Relaxed structures from a DFT study of one Nb atom on free-standing pristine monolayer 1T-ZrS2

They can include metastable forms and reference structures, such as a clean host or a free molecule. Learned potentials proposed many of the starting structures, and made any amorphous part.

A slab (NbS32Zr16, net moment 3 μB), relaxed in r2SCAN+rVV10:
49
Lattice="14.7135 0 0 -7.3568 12.7423 0 0 0 17" pbc="T T F"
S 6.456 12.224 6.586
S 0.912 2.668 6.674
S 4.614 2.666 6.682
S 8.28 2.673 6.691
S 11.964 2.662 6.699
S 2.762 5.846 6.708
S 6.453 5.838 6.69
S 10.11 5.839 6.722
S -0.916 5.851 6.722
S -2.75 9.027 6.723
S 0.913 9.025 6.73
S 4.597 9.016 6.678
S 8.286 9.034 6.699
S -4.592 12.201 6.674
S -0.915 12.215 6.708
S 2.748 12.218 6.678
Zr 4.589 11.146 8.004
Zr 2.756 1.593 8.064
Zr 10.089 1.633 8.081
Zr 0.911 4.735 8.135
Zr -2.745 4.76 8.129
Zr 6.457 7.924 8.082
Zr -4.608 7.987 8.131
Zr -2.802 11.166 8.135
Zr 13.798 1.507 8.154
Zr 6.42 1.58 8.158
Zr 4.577 4.773 8.158
Zr 8.285 4.786 8.175
Zr 2.74 7.947 8.163
Zr -0.931 7.959 8.19
Zr 0.894 11.145 8.164
Zr 8.204 11.198 8.153
S 4.599 0.54 9.581
S 8.282 0.543 9.574
S -0.918 3.677 9.594
S 2.765 3.716 9.58
S 6.438 3.719 9.587
S 10.123 3.702 9.592
S -2.775 6.895 9.589
S 0.929 6.894 9.597
S 4.608 6.904 9.574
S 8.265 6.919 9.593
S -4.633 10.113 9.594
S -0.924 10.102 9.597
S 2.814 10.122 9.559
S 11.868 0.537 9.658
S 1.049 0.608 9.661
S 6.397 10.013 9.658
Nb 6.473 12.235 10.414

A slab (NbS32Zr16, net moment 3 μB), relaxed in r2SCAN+rVV10:
49
Lattice="14.7135 0 0 -7.3568 12.7423 0 0 0 17" pbc="T T F"
S 8.279 8.955 6.521
S -4.52 12.262 6.538
S 6.369 12.26 6.528
S 0.921 2.669 6.636
S 4.647 2.671 6.63
S 11.903 2.675 6.635
S 2.77 5.838 6.646
S 6.452 5.779 6.647
S 10.102 5.785 6.643
S -2.75 9.027 6.631
S 0.919 9.041 6.64
S 4.592 9.026 6.622
S -0.881 12.256 6.635
S 2.713 12.261 6.643
S 8.281 2.667 6.708
S -0.933 5.837 6.654
Zr -6.436 11.154 7.823
Zr 2.815 1.615 7.999
Zr 13.73 1.619 7.988
Zr 6.443 7.897 7.965
Zr 10.105 7.896 7.974
Zr -2.715 11.192 7.99
Zr 4.546 11.193 7.969
Zr -2.741 4.786 8.126
Zr 0.919 4.778 8.08
Zr 4.575 4.78 8.124
Zr -0.919 7.966 8.085
Zr 2.75 7.964 8.088
Zr 0.911 11.135 8.124
Zr 6.446 1.598 8.159
Zr 10.093 1.599 8.169
Zr 8.271 4.753 8.177
S 4.558 0.507 9.517
S 11.994 0.502 9.509
S 0.926 0.563 9.543
S -0.915 3.69 9.524
S 2.746 3.697 9.521
S -2.787 6.923 9.523
S 0.918 6.903 9.525
S 4.622 6.923 9.516
S 8.271 6.958 9.507
S -4.553 10.079 9.533
S -0.946 10.09 9.517
S 2.785 10.096 9.513
S 6.379 10.064 9.519
S 8.273 0.52 9.599
S 6.424 3.721 9.596
S 10.122 3.721 9.593
Nb 8.262 11.131 10.479

A slab (NbS32Zr16, net moment 3 μB), relaxed in r2SCAN+rVV10:
49
Lattice="14.7135 0 0 -7.3568 12.7423 0 0 0 17" pbc="T T F"
S 0.8 2.673 6.535
S 4.619 2.669 6.52
S -4.644 12.101 6.536
S 8.282 2.676 6.647
S 11.877 2.669 6.632
S -1.022 5.832 6.64
S 2.715 5.826 6.626
S 6.457 5.838 6.647
S -2.818 8.945 6.64
S 0.867 8.998 6.638
S 8.247 8.954 6.633
S -0.956 12.184 6.627
S 2.717 12.203 6.649
S 6.386 12.184 6.638
S 10.065 5.813 6.71
S 4.568 8.996 6.651
Zr 2.716 1.569 7.824
Zr 6.453 1.614 7.968
Zr 13.706 1.614 7.997
Zr 0.821 4.779 7.979
Zr 4.622 4.785 7.967
Zr -2.809 11.067 7.981
Zr 8.248 11.065 7.998
Zr 10.084 1.552 8.125
Zr 2.717 7.95 8.086
Zr -0.946 7.951 8.126
Zr 6.384 7.96 8.126
Zr 0.884 11.125 8.086
Zr 4.563 11.132 8.08
Zr 8.261 4.772 8.18
Zr 11.904 4.769 8.165
Zr 10.08 7.928 8.165
S 0.855 0.496 9.546
S 4.598 0.472 9.526
S 8.206 0.524 9.52
S 11.94 0.514 9.524
S -0.915 3.676 9.514
S 6.349 3.667 9.506
S 2.706 3.75 9.525
S 4.555 6.848 9.52
S 0.89 6.857 9.514
S -4.633 10.114 9.515
S -0.975 10.088 9.515
S 2.719 10.067 9.525
S 6.413 10.087 9.525
S 10.078 3.685 9.596
S -2.788 6.888 9.601
S 8.229 6.888 9.595
Nb 2.738 1.585 10.48

A slab (NbS32Zr16, net moment 3 μB), relaxed in r2SCAN+rVV10:
49
Lattice="14.7135 0 0 -7.3568 12.7423 0 0 0 17" pbc="T T F"
S 10.037 5.5 6.28
S 4.564 9.075 6.545
S 11.784 2.588 6.582
S 6.397 5.719 6.601
S -0.845 5.935 6.573
S 2.8 5.862 6.693
S 0.896 9.135 6.721
S 8.305 9.095 6.666
S 2.626 12.245 6.723
S 8.196 2.541 6.824
S 1.099 2.671 6.801
S 6.446 12.331 6.772
S -2.735 9.376 6.87
S 4.493 2.534 6.993
S -1.119 12.213 7.093
Zr 10.233 7.657 7.36
Zr 6.374 7.861 7.813
Zr -2.679 4.743 7.882
Zr -0.951 1.92 8.021
Zr 4.438 11.169 7.959
S -5.159 11.859 7.972
Zr 8.292 4.742 8.076
Zr 0.943 4.856 8.127
Zr -0.956 8.006 8.111
Zr 2.725 7.984 8.1
Zr 10.112 1.636 8.234
Zr 4.563 4.724 8.213
Zr 0.831 11.179 8.298
Zr 6.391 1.588 8.441
Zr 2.603 1.597 8.629
Zr -2.831 11.147 8.891
Nb 7.337 12.214 8.963
S -2.943 6.915 9.236
Zr 8.847 9.663 9.181
S 8.449 7.059 9.254
S 12.148 0.455 9.538
S 10.162 3.796 9.512
S -1.004 4.008 9.538
S 4.688 7.008 9.479
S 0.931 6.985 9.56
S 6.394 10.036 9.595
S 2.834 10.1 9.572
S 2.736 3.948 9.747
S 6.495 3.871 9.658
S 8.357 0.546 9.754
S -0.768 9.939 9.817
S 4.616 0.703 10.016
S 0.664 1.361 10.197
S -4.053 10.04 10.72

A slab (NbS32Zr16, net moment 3 μB), relaxed in r2SCAN+rVV10:
49
Lattice="14.7135 0 0 -7.3568 12.7423 0 0 0 17" pbc="T T F"
S 8.045 8.525 6.279
S 13.2 0.1 6.799
S 4.439 9.091 6.981
S 6.492 5.631 7.184
S 2.705 5.773 7.243
S 0.755 9.049 7.342
S 2.567 12.344 7.252
S 4.551 2.591 7.425
S 8.198 2.683 7.442
S -4.532 12.217 7.401
S 0.887 2.445 7.456
S 11.742 2.871 7.46
S -1.015 5.835 7.487
S -1.058 12.182 7.521
S -2.983 8.95 7.748
S 10.194 6.003 7.766
Zr -5.437 9.909 7.819
Nb -6.89 12.492 8.031
Zr 6.474 8.022 8.107
Zr 4.67 11.282 8.367
Zr 2.785 7.996 8.555
Zr 4.616 4.866 8.699
Zr 0.883 4.797 8.761
Zr 0.983 11.15 8.786
Zr 6.435 1.628 8.901
Zr 10.036 1.609 8.873
Zr 8.256 4.828 8.892
Zr -0.897 7.927 8.924
Zr 2.822 1.737 9.035
Zr 13.524 1.78 8.973
S 7.021 10.395 9.026
Zr 11.943 4.688 9.119
Zr -2.638 11.148 9.189
Zr -4.392 7.706 9.643
S 4.694 7.07 9.905
S 2.915 10.114 10.004
S 7.959 7.055 10.131
S 11.852 0.379 10.196
S 0.81 0.578 10.222
S 1.057 6.908 10.173
S 8.236 0.502 10.307
S 2.794 3.844 10.272
S 6.351 3.787 10.279
S -4.675 10.096 10.334
S 9.994 3.695 10.429
S -0.776 3.825 10.414
S -0.795 10.057 10.399
S 4.569 0.582 10.453
S -2.426 6.794 10.721

A slab (NbS32Zr16, net moment 3 μB), relaxed in r2SCAN+rVV10:
49
Lattice="14.7135 0 0 -7.3568 12.7423 0 0 0 17" pbc="T T F"
S 6.675 12.466 6.271
S 1.52 3.038 6.454
S -4.377 12.315 6.679
S 8.175 8.893 6.818
S -0.982 5.794 6.903
S -2.771 8.992 6.879
S 4.835 2.764 7.088
S 10.088 5.691 7.063
S 2.971 5.975 7.072
S 6.499 5.844 7.176
S 0.968 9.073 7.174
S -0.735 12.246 7.181
S 11.741 2.258 7.339
Zr -0.496 2.076 7.403
S 8.413 2.533 7.427
S 4.433 9.202 7.491
Zr -6.418 11.268 7.754
S 3.062 12.061 7.795
Zr 2.854 1.669 8.213
Zr 1.011 4.898 8.288
Zr 10.074 7.995 8.319
Zr -2.795 11.148 8.297
Zr -0.959 7.948 8.358
Nb 12.875 0.001 8.502
Zr -2.741 4.767 8.516
Zr 6.415 7.978 8.485
Zr 4.633 4.795 8.636
Zr 6.469 1.597 8.697
Zr 8.314 4.752 8.676
Zr 2.665 7.845 8.712
Zr 0.818 11.072 8.784
S 0.614 0.684 9.204
Zr 10.089 1.477 9.246
S -0.758 3.544 9.511
S -4.738 10.21 9.57
Zr 4.17 10.671 9.599
S 6.647 10.487 9.663
S 4.411 0.497 9.815
S 2.707 3.671 9.824
S -2.825 6.903 9.821
S 0.702 6.77 9.925
S 8.301 7.053 9.934
S -1.161 9.98 9.907
S 6.445 3.752 10.115
S 4.656 6.949 10.095
S 10.211 3.852 10.18
S 8.05 0.429 10.317
S 2.155 9.706 10.544
S 11.712 0.282 10.729

A slab (NbS32Zr16, net moment 3 μB), relaxed in r2SCAN+rVV10:
49
Lattice="14.7135 0 0 -7.3568 12.7423 0 0 0 17" pbc="T T F"
S 6.531 11.881 6.271
S 8.303 8.313 6.452
S 4.572 8.783 6.68
S 2.691 12.366 6.82
S -2.77 9.102 6.901
S 0.893 9.053 6.881
S 6.41 5.579 7.089
S 10.123 5.587 7.073
S -1.036 12.311 7.062
S 8.245 2.599 7.179
S 2.693 5.663 7.184
S -0.907 5.772 7.177
S -4.837 12.595 7.335
S 4.422 2.597 7.427
Zr 8.476 10.541 7.396
S 12.185 2.71 7.492
S 0.635 2.469 7.795
Zr 4.686 11.072 7.754
Zr 6.452 7.841 8.213
Zr 10.171 7.827 8.283
Zr 2.771 7.997 8.301
Zr 0.961 11.171 8.322
Zr -0.917 8.005 8.358
Nb 0.001 0.001 8.499
Zr 10.135 1.604 8.487
Zr -2.782 11.141 8.51
Zr 8.27 4.74 8.638
Zr 6.391 1.575 8.678
Zr 4.581 4.75 8.699
Zr -2.819 4.918 8.714
Zr 0.901 4.904 8.789
Zr 2.667 1.672 9.244
S 6.72 10.276 9.202
S -4.832 10.035 9.505
Zr -1.122 2.203 9.598
S 2.931 10.148 9.572
S 12.193 0.15 9.663
S 8.26 6.971 9.822
S 4.659 7.08 9.817
S -0.893 10.145 9.82
S 8.391 0.433 9.936
S -2.771 7.157 9.924
S 0.942 7.165 9.909
S 10.122 3.643 10.097
S 6.46 3.691 10.117
S 4.663 0.379 10.179
S 2.782 3.961 10.32
S -0.954 4.429 10.547
S 0.821 0.866 10.729

A slab (NbS32Zr16, net moment 3 μB), relaxed in r2SCAN+rVV10:
49
Lattice="14.7135 0 0 -7.3568 12.7423 0 0 0 17" pbc="T T F"
S 11.631 2.762 6.316
S -0.859 5.936 6.515
S 4.575 9.046 6.534
S 9.969 5.755 6.595
S 2.642 12.275 6.635
S 1.237 2.645 6.707
S 6.392 5.693 6.673
S 2.843 5.847 6.674
S 0.918 9.114 6.651
S 6.494 12.194 6.667
S 8.135 2.669 6.839
S 8.341 9.004 6.768
S -2.76 9.247 6.82
S -1.133 12.228 6.993
S 4.469 2.544 7.053
Zr -1.025 1.841 7.334
Zr 6.335 7.809 7.838
Zr -2.738 4.85 7.865
Zr 4.52 11.197 7.891
Zr 0.907 4.831 8.007
Zr -4.378 7.758 8.022
S -5.257 11.984 7.951
Zr 10.132 1.648 8.092
Zr -0.881 8.022 8.066
Zr 2.729 8.009 8.079
Zr 0.851 11.217 8.191
Zr 4.518 4.728 8.274
Zr 8.274 4.76 8.257
Zr 6.373 1.605 8.418
Zr -2.859 11.121 8.655
Zr 2.57 1.613 8.757
Zr 8.575 9.907 9.042
S -0.958 3.612 9.195
Nb 7.26 12.519 9.152
S 12.217 0.664 9.272
S 10.207 3.755 9.514
S -2.588 6.729 9.497
S 0.939 6.929 9.5
S 4.64 7.023 9.521
S 8.228 7.112 9.504
S 2.802 10.135 9.483
S 8.39 0.554 9.649
S 6.435 3.826 9.744
S -0.786 10.006 9.71
S 6.218 10.254 9.658
S 2.631 3.976 9.76
S 4.639 0.577 9.963
S -4.031 9.51 10.184
S 1.045 1.039 10.684

A slab (NbS32Zr16, net moment 3 μB), relaxed in r2SCAN+rVV10:
49
Lattice="14.7135 0 0 -7.3568 12.7423 0 0 0 17" pbc="T T F"
S 4.618 2.658 6.828
S 8.296 2.658 6.829
S 6.457 5.842 6.828
S 0.926 2.701 6.911
S 11.987 2.702 6.91
S -0.9 5.846 6.917
S 2.76 5.853 6.866
S 10.154 5.854 6.867
S -2.736 9.028 6.916
S 0.936 9.027 6.915
S 4.573 9.017 6.908
S 8.34 9.018 6.909
S -4.546 12.182 6.91
S -0.9 12.193 6.867
S 2.746 12.181 6.908
S 6.457 12.215 7.579
Zr 2.828 1.625 8.293
Zr 6.457 1.601 8.299
Zr 10.087 1.624 8.292
Zr 4.622 4.779 8.299
Zr 8.292 4.779 8.3
Zr 6.456 7.911 8.292
Zr -0.899 7.966 8.321
Zr -0.901 1.852 8.41
Zr -2.767 4.828 8.361
Zr 0.966 4.827 8.358
Zr -4.552 7.921 8.357
Zr 2.752 7.92 8.357
Zr -6.196 11.026 8.408
Zr 4.396 11.024 8.407
Zr -2.685 11.152 8.358
Zr 0.886 11.152 8.358
S 6.457 3.719 9.749
S 4.643 0.56 9.762
S 8.271 0.56 9.762
S 2.814 3.729 9.762
S 10.099 3.728 9.763
S -2.728 6.912 9.813
S 0.928 6.912 9.812
S 4.627 6.87 9.762
S 8.286 6.87 9.762
S -0.9 10.077 9.812
S 1.125 0.64 9.921
S 11.789 0.639 9.919
S -0.9 3.813 9.913
S 6.456 9.876 9.919
S -4.498 10.044 9.912
S 2.698 10.044 9.912
Nb 6.457 12.214 10.172

A slab (NbS32Zr16, net moment 3 μB), relaxed in r2SCAN+rVV10:
49
Lattice="14.7135 0 0 -7.3568 12.7423 0 0 0 17" pbc="T T F"
S 8.2 8.594 6.709
S -4.25 12.517 6.707
S 0.946 2.681 7.044
S 2.764 5.856 7.028
S 4.607 9.015 7.045
S -2.856 9.099 7.049
S 10.096 5.772 7.139
S -0.983 5.858 7.073
S 0.888 9.098 7.072
S -0.856 12.29 7.137
S 4.708 2.659 7.151
S 11.919 2.671 7.249
S 6.505 5.77 7.153
Zr -6.085 10.961 7.17
S 2.742 12.262 7.249
S 8.394 2.606 7.31
S 6.472 12.21 7.265
Zr 10.052 7.891 8.435
Zr -0.974 8.014 8.446
Zr -2.714 11.268 8.431
Zr 2.74 1.644 8.539
Zr 0.926 4.847 8.468
Zr 4.629 4.782 8.501
Zr 2.719 7.951 8.467
Zr 6.402 7.984 8.544
Zr -0.795 1.733 8.597
Zr -2.725 4.774 8.636
Zr 4.556 10.999 8.595
Zr 0.956 11.149 8.634
Zr 6.489 1.622 8.672
Zr 8.292 4.745 8.674
Zr 10.252 1.532 8.815
S -5.177 10.439 9.427
Nb 7.303 11.729 9.582
S 2.763 3.795 9.915
S 0.875 6.946 9.906
S 4.546 6.888 9.917
S -2.822 7.027 9.941
S -1.044 10.109 9.938
S 4.551 0.487 9.986
S -0.857 3.86 10.044
S 8.308 6.992 9.991
S 2.681 9.991 10.042
S 12.265 0.371 10.063
S 8.293 0.498 10.137
S 6.413 3.748 10.081
S 10.168 3.745 10.139
S 1.038 1.014 10.289
S 6.09 9.771 10.293

A slab (NbS32Zr16, net moment 3 μB), relaxed in r2SCAN+rVV10:
49
Lattice="14.7135 0 0 -7.3568 12.7423 0 0 0 17" pbc="T T F"
S 5.933 12.357 6.314
S 8.494 8.247 6.817
S 4.537 9.016 7.035
S 2.594 12.451 7.245
S 6.44 5.682 7.289
S 0.821 9.083 7.261
S -4.633 12.479 7.342
S 2.679 5.752 7.351
S 4.535 2.638 7.517
S 8.24 2.649 7.504
S 10.179 5.605 7.508
S -1.004 5.78 7.492
S -2.919 9.172 7.503
S -1.05 12.232 7.485
S 0.669 2.492 7.727
S 12.059 2.638 7.808
Nb -7.117 12.71 7.845
Zr -5.509 10.266 7.965
Zr 4.675 11.326 8.243
Zr 6.511 8.035 8.342
Zr 2.781 8.026 8.579
Zr 1 11.191 8.733
Zr 4.57 4.869 8.809
Zr -0.903 7.955 8.751
Zr 6.412 1.639 8.925
Zr 0.862 4.791 8.909
Zr 8.205 4.773 8.933
Zr 10.073 1.628 8.998
Zr 10.184 7.668 8.986
Zr 2.754 1.679 9.106
Zr 11.879 4.794 9.145
S 6.963 10.543 9.05
Zr -2.577 11.159 9.17
Zr 13.629 1.806 9.663
S 2.921 10.144 9.947
S 4.688 7.095 10.004
S 0.978 7.03 10.163
S 8.08 7.014 10.18
S -4.613 10.018 10.241
S 11.801 0.251 10.296
S 0.902 0.473 10.332
S 8.225 0.461 10.332
S -0.77 10.052 10.334
S 2.76 3.846 10.363
S 6.359 3.761 10.35
S -2.613 6.985 10.414
S 4.587 0.561 10.47
S 9.997 3.711 10.49
S -0.852 4.047 10.686

A slab (NbS32Zr16, net moment 3 μB), relaxed in r2SCAN+rVV10:
49
Lattice="14.7135 0 0 -7.3568 12.7423 0 0 0 17" pbc="T T F"
S 6.761 12.323 6.272
S -3.98 12.571 6.453
S 1.107 2.826 6.681
S 11.778 2.666 6.818
S -0.967 5.878 6.881
S -2.842 9.026 6.901
S 4.797 2.837 7.088
S 9.959 5.921 7.061
S -0.709 12.361 7.071
S 8.297 2.74 7.175
S 2.867 6.013 7.182
S 0.972 9.076 7.175
S 7.813 9.071 7.334
S 6.387 6.051 7.426
Zr -5.819 11.307 7.405
S 2.813 12.014 7.487
Zr -0.821 1.583 7.753
S 4.605 9.395 7.793
Zr 2.862 1.669 8.214
Zr 0.887 4.779 8.299
Zr 11.946 4.76 8.319
Zr -2.621 11.2 8.283
Zr -0.965 7.971 8.359
Zr 10.102 1.6 8.483
Zr -4.612 8.016 8.512
Nb 6.424 11.179 8.5
Zr 6.457 1.646 8.636
Zr 4.605 4.836 8.699
Zr 8.258 4.857 8.676
Zr 0.755 11.16 8.713
Zr 2.629 7.946 8.786
S 0.886 0.222 9.206
Zr 6.312 8.033 9.243
S -4.678 10.345 9.509
S -0.897 3.567 9.57
Zr 3.952 11.052 9.592
S 12.391 0.545 9.661
S 4.521 0.54 9.823
S 2.624 3.602 9.816
S -2.806 6.878 9.82
S 10.245 3.695 9.934
S 0.692 6.779 9.908
S -1.157 9.997 9.925
S 8.334 0.591 10.095
S 6.459 3.737 10.116
S 8.428 6.951 10.178
S 4.384 6.789 10.317
S 2.114 9.787 10.544
S 6.082 10.035 10.728

A slab (NbS32Zr16, net moment 3 μB), relaxed in r2SCAN+rVV10:
49
Lattice="14.7135 0 0 -7.3568 12.7423 0 0 0 17" pbc="T T F"
S 6.559 11.7 6.316
S 1.488 3.229 6.816
S -4.56 12.163 7.038
S 8.149 8.762 7.242
S 11.734 2.485 7.341
S 4.731 2.731 7.29
S -2.762 8.91 7.261
S -0.808 12.183 7.351
S 8.317 2.603 7.516
S -0.97 5.623 7.5
S 10.159 5.715 7.484
S 6.457 5.809 7.5
S 2.929 6.01 7.505
S 1.009 8.979 7.489
S 3.019 12.071 7.725
Nb 12.777 0.221 7.847
S 4.555 9.122 7.804
Zr -0.622 2.835 7.954
Zr 8.083 11.126 8.243
Zr 2.657 1.619 8.346
Zr -2.826 11.135 8.582
Zr -0.923 7.981 8.748
Zr 10.034 8.01 8.732
Zr 6.369 1.52 8.811
Zr 4.637 4.715 8.931
Zr 8.246 4.729 8.921
Zr 0.935 11.09 8.908
S 0.258 0.756 9.048
Zr 1.139 4.98 8.981
Zr 6.422 7.908 8.991
Zr 10.038 1.54 9.103
Zr 2.777 7.886 9.14
Zr 11.853 4.928 9.169
Zr 4.49 10.895 9.662
S -4.731 10.196 9.948
S 4.383 0.509 10.008
S 2.759 3.491 10.181
S -0.855 3.732 10.232
S -1.062 10.07 10.163
S 12.008 0.54 10.331
S 6.435 3.624 10.349
S 8.357 6.89 10.328
S -2.807 7.046 10.332
S 6.752 10.093 10.292
S 8.159 0.463 10.364
S 0.771 6.982 10.411
S 10.091 3.688 10.466
S 4.659 6.8 10.486
S 2.434 9.976 10.684

A slab (NbS32Zr16, net moment 3 μB), relaxed in r2SCAN+rVV10:
49
Lattice="14.7135 0 0 -7.3568 12.7423 0 0 0 17" pbc="T T F"
Nb 11.969 0.522 6.827
S 1.013 2.695 7.089
S 8.206 2.695 7.086
S 11.966 2.86 7.08
S 4.611 8.926 7.088
S 2.586 12.099 7.079
S 6.636 12.098 7.079
S 4.609 2.661 7.188
S 2.782 5.827 7.188
S 6.437 5.827 7.188
S -0.917 5.869 7.237
S 10.137 5.869 7.237
S 0.896 9.01 7.238
S 8.324 9.011 7.239
S -4.561 12.178 7.239
S -0.934 12.179 7.237
S -2.747 9.019 7.25
Zr 2.825 1.586 8.643
Zr 6.396 1.586 8.642
Zr -0.686 1.713 8.591
Zr 9.907 1.714 8.588
Zr 0.958 4.817 8.643
Zr 8.261 4.817 8.642
Zr 2.743 7.91 8.641
Zr 6.476 7.911 8.643
Zr 4.608 10.887 8.592
Zr -2.747 4.827 8.706
Zr 4.61 4.772 8.679
Zr -4.581 7.959 8.701
Zr -0.912 7.959 8.7
Zr -6.375 11.114 8.711
Zr -2.746 11.138 8.7
Zr 0.883 11.115 8.707
S 11.967 0.524 9.421
S 4.611 0.545 10.134
S 0.963 0.557 10.092
S 8.257 0.558 10.09
S -0.863 3.72 10.091
S 2.774 3.711 10.084
S 6.446 3.711 10.084
S 10.083 3.72 10.089
S 0.95 6.885 10.133
S 4.61 6.892 10.084
S 8.27 6.884 10.134
S 2.783 10.036 10.091
S 6.436 10.037 10.091
S -2.747 6.894 10.171
S -4.584 10.08 10.173
S -0.907 10.08 10.171

A slab (NbS32Zr16, net moment 3 μB), relaxed in r2SCAN+rVV10:
49
Lattice="14.7135 0 0 -7.3568 12.7423 0 0 0 17" pbc="T T F"
S 6.408 5.8 6.726
S 4.604 2.581 6.764
S 8.261 2.568 6.812
S -0.969 5.809 6.81
S 2.721 5.846 6.763
S 10.079 5.782 6.75
S -2.793 8.982 6.808
S 4.538 9.019 6.813
S 8.229 8.986 6.752
S -4.628 12.146 6.812
S 11.927 2.507 6.872
S 0.864 8.983 6.85
S -0.964 12.147 6.851
S 2.716 12.161 6.866
S 6.317 12.224 6.874
S 0.757 2.537 7.599
Zr 2.961 1.456 8.194
Zr 8.248 4.724 8.188
Zr 11.846 4.665 8.209
Zr 4.625 4.768 8.18
Zr 0.926 4.985 8.189
Zr 6.398 7.93 8.191
Zr 10.067 7.912 8.238
Zr 8.148 11.075 8.212
Zr 6.523 1.544 8.267
Zr 10.126 1.518 8.345
Zr -1.001 7.935 8.289
Zr 2.781 8.026 8.267
Zr -2.803 11.057 8.29
Zr 0.884 11.104 8.274
Zr 4.561 11.159 8.345
Nb 13.458 1.375 8.511
S 8.216 6.842 9.638
S 6.413 3.689 9.659
S 10.018 3.701 9.711
S -2.841 6.849 9.671
S 4.583 6.857 9.659
S -4.663 10.004 9.673
S -0.98 10.027 9.737
S 6.396 9.974 9.713
S 4.563 0.465 9.766
S 8.188 0.454 9.767
S 2.895 3.771 9.763
S 0.866 6.866 9.764
S 2.669 10.012 9.768
S 0.786 0.231 9.866
S -1.231 3.712 9.867
S 11.752 0.389 9.969
Zr 0.835 2.584 10.274

A slab (NbS32Zr16, net moment 3 μB), relaxed in r2SCAN+rVV10:
49
Lattice="14.7135 0 0 -7.3568 12.7423 0 0 0 17" pbc="T T F"
S 8.212 8.698 6.316
S -2.637 9.034 6.513
S 2.775 12.184 6.533
S 9.975 5.761 6.585
S 4.601 8.901 6.639
S 8.127 2.695 6.66
S 1.001 8.985 6.651
S -0.865 12.283 6.668
S 6.459 12.272 6.671
S -4.442 12.494 6.704
S 11.978 2.726 6.765
S -0.722 5.735 6.818
S 6.381 5.72 6.835
S 4.438 2.604 7.048
S 2.671 5.654 6.992
Zr -6.267 10.938 7.34
Zr 9.934 1.593 7.822
Zr -4.519 7.949 7.859
Zr 4.608 11.067 7.898
S 0.396 2.202 7.953
Zr -2.823 5.076 8.017
Zr -2.714 11.117 8.005
Zr -0.843 7.974 8.069
Zr 6.499 7.958 8.093
Zr 0.95 11.109 8.077
Zr 8.26 4.794 8.246
Zr 2.79 7.879 8.192
Zr 6.356 1.555 8.263
Zr 4.578 4.723 8.417
Zr 0.847 4.712 8.653
Zr 2.685 1.422 8.754
Zr 12.869 2.476 9.043
Nb 14.478 0.034 9.154
S -4.698 10.107 9.195
S 6.693 10.252 9.278
S 8.409 0.518 9.51
S 10.279 3.572 9.494
S 8.364 6.964 9.51
S -2.818 7.14 9.494
S -0.881 10.099 9.498
S 2.825 10.108 9.485
S 4.68 6.993 9.649
S 11.998 0.261 9.667
S 6.538 3.665 9.735
S 0.921 7.063 9.711
S 4.766 0.298 9.754
S 2.822 3.733 9.96
S -1.132 4.5 10.182
S 1.43 0.392 10.684
